Relaxed point defects in Hf3Ge2 (P4/mbm)

Each is one defect in a periodic cell, named by the atoms that it adds and removes. Nearby atoms may have rearranged, and its site needn't be the most stable one. Unless it was free, the lattice is the bulk crystal's, which may come from another functional.

Sb in place of one Ge atom (Ge23Hf36Sb), relaxed in r2SCAN:
60
Lattice="7.1151 7.1151 0 -7.1151 7.1151 0 0 0 11.1098" pbc="T T T"
Ge 0.929 2.62 0
Hf -3.561 3.561 0
Ge -0.937 4.487 0
Ge -4.493 6.179 0
Sb 2.623 6.181 0
Hf -7.111 7.112 0
Hf -0.051 7.13 0
Ge -2.641 8.032 0
Ge 4.554 8.111 0
Ge 0.93 9.741 0
Hf -3.542 10.622 0
Ge -0.931 11.603 0
Hf -1.198 2.36 1.879
Hf 1.157 4.714 1.907
Hf -2.351 5.905 1.855
Hf 4.819 5.919 1.887
Hf -4.768 8.321 1.855
Hf 2.361 8.377 1.887
Hf -1.21 9.462 1.851
Hf 1.206 11.878 1.855
Ge 0.934 2.613 3.722
Hf -3.561 3.56 3.724
Ge -0.945 4.491 3.722
Ge -4.489 6.184 3.702
Ge 2.628 6.185 3.694
Hf -7.112 7.111 3.724
Hf -0.002 7.115 3.707
Ge -2.628 8.045 3.7
Ge 4.492 8.049 3.715
Ge 0.922 9.746 3.716
Hf -3.557 10.671 3.707
Ge -0.926 11.595 3.716
Hf -1.207 2.35 5.555
Hf 1.212 4.77 5.555
Hf -2.358 5.918 5.555
Hf 4.762 5.906 5.555
Hf -4.755 8.315 5.555
Hf 2.348 8.319 5.555
Hf -1.216 9.456 5.555
Hf 1.212 11.885 5.555
Ge 0.934 2.613 7.388
Hf -3.561 3.56 7.385
Ge -0.945 4.491 7.388
Ge -4.489 6.184 7.408
Ge 2.628 6.185 7.416
Hf -7.112 7.111 7.385
Hf -0.002 7.115 7.403
Ge -2.628 8.045 7.41
Ge 4.492 8.049 7.395
Ge 0.922 9.746 7.393
Hf -3.557 10.671 7.403
Ge -0.926 11.595 7.393
Hf -1.198 2.36 9.23
Hf 1.157 4.714 9.203
Hf 4.819 5.919 9.223
Hf 2.361 8.377 9.223
Hf -2.351 5.905 9.254
Hf -4.768 8.321 9.254
Hf -1.21 9.462 9.259
Hf 1.206 11.878 9.255

One Hf vacancy (Ge24Hf35), relaxed in r2SCAN:
59
Lattice="7.1151 7.1151 0 -7.1151 7.1151 0 0 0 11.1098" pbc="T T T"
Ge 0.922 2.624 0.001
Hf -3.553 3.56 0.002
Ge -0.915 4.491 0.002
Ge -4.489 6.2 0.002
Ge 2.631 6.198 0.002
Hf 0.004 7.118 0.002
Ge -2.623 8.037 0.002
Ge 4.497 8.035 0.002
Ge 0.924 9.745 0.002
Hf -3.554 10.675 0.002
Ge -0.913 11.611 0.001
Hf -1.2 2.336 1.837
Hf 1.217 4.766 1.841
Hf -2.348 5.905 1.841
Hf 4.786 5.912 1.837
Hf -4.778 8.322 1.837
Hf 2.356 8.33 1.841
Hf -1.209 9.47 1.841
Hf 1.21 11.899 1.837
Ge 0.933 2.622 3.704
Hf -3.553 3.56 3.663
Hf 3.562 3.56 3.662
Ge -0.923 4.488 3.69
Ge -4.492 6.188 3.704
Ge 2.634 6.19 3.69
Hf 0.004 7.117 3.709
Ge -2.626 8.045 3.69
Ge 4.5 8.047 3.704
Ge 0.932 9.747 3.69
Ge -0.925 11.613 3.704
Hf -7.111 7.117 3.903
Hf -1.218 2.377 5.556
Hf 1.218 4.775 5.556
Hf -2.338 5.903 5.556
Hf 4.744 5.896 5.556
Hf -4.736 8.34 5.557
Hf 2.346 8.331 5.556
Hf -1.21 9.46 5.556
Hf 1.226 11.857 5.556
Hf -7.111 7.117 7.21
Ge 0.933 2.621 7.409
Hf -3.553 3.56 7.45
Ge -0.923 4.488 7.423
Ge -4.491 6.188 7.409
Ge 2.634 6.19 7.423
Hf 0.004 7.118 7.403
Ge -2.626 8.045 7.423
Ge 4.5 8.046 7.409
Ge 0.932 9.747 7.423
Ge -0.925 11.613 7.409
Hf 3.561 3.56 7.451
Hf -1.201 2.336 9.276
Hf 1.217 4.766 9.272
Hf -2.348 5.905 9.271
Hf 4.785 5.912 9.276
Hf -4.777 8.322 9.276
Hf 2.356 8.33 9.271
Hf -1.209 9.47 9.272
Hf 1.21 11.898 9.276

One Ge vacancy (Ge23Hf36), relaxed in r2SCAN:
59
Lattice="7.1151 7.1151 0 -7.1151 7.1151 0 0 0 11.1098" pbc="T T T"
Ge 0.924 2.635 0
Hf -3.557 3.566 0
Hf 3.531 3.563 0
Ge -0.923 4.481 0
Ge -4.489 6.184 0
Hf -7.106 7.116 0
Hf 0.005 7.088 0
Ge 4.423 7.981 0
Ge -2.619 8.054 0
Ge 0.928 9.72 0
Ge -0.953 11.601 0
Hf -1.213 2.344 1.83
Hf 1.205 4.763 1.838
Hf -2.35 5.906 1.842
Hf 4.775 5.917 1.845
Hf -4.766 8.323 1.842
Hf 2.359 8.332 1.845
Hf -1.208 9.465 1.849
Hf 1.207 11.88 1.84
Hf -0.001 0.002 3.683
Ge 0.932 2.633 3.696
Hf -3.556 3.556 3.683
Hf 3.553 3.561 3.676
Ge -0.925 4.489 3.696
Ge -4.488 6.184 3.705
Ge 2.632 6.189 3.666
Hf 0.004 7.111 3.676
Ge -2.625 8.048 3.7
Ge 4.497 8.054 3.704
Ge 0.934 9.739 3.699
Ge -0.933 11.607 3.699
Hf -1.202 2.356 5.555
Hf 1.221 4.779 5.555
Hf -2.344 5.908 5.555
Hf 4.766 5.909 5.555
Hf -4.764 8.328 5.555
Hf 2.352 8.324 5.555
Hf -1.209 9.464 5.555
Hf 1.207 11.88 5.555
Hf -0.001 0.002 7.427
Ge 0.932 2.633 7.414
Hf -3.556 3.556 7.427
Hf 3.553 3.561 7.434
Ge -0.925 4.489 7.414
Ge -4.488 6.184 7.405
Ge 2.632 6.189 7.443
Hf 0.004 7.111 7.434
Ge -2.625 8.048 7.409
Ge 4.497 8.054 7.406
Ge 0.934 9.739 7.411
Ge -0.933 11.607 7.411
Hf -1.213 2.344 9.28
Hf 1.205 4.763 9.272
Hf -2.35 5.906 9.267
Hf 4.775 5.917 9.265
Hf -4.766 8.323 9.267
Hf 2.359 8.332 9.265
Hf -1.208 9.465 9.261
Hf 1.207 11.88 9.27
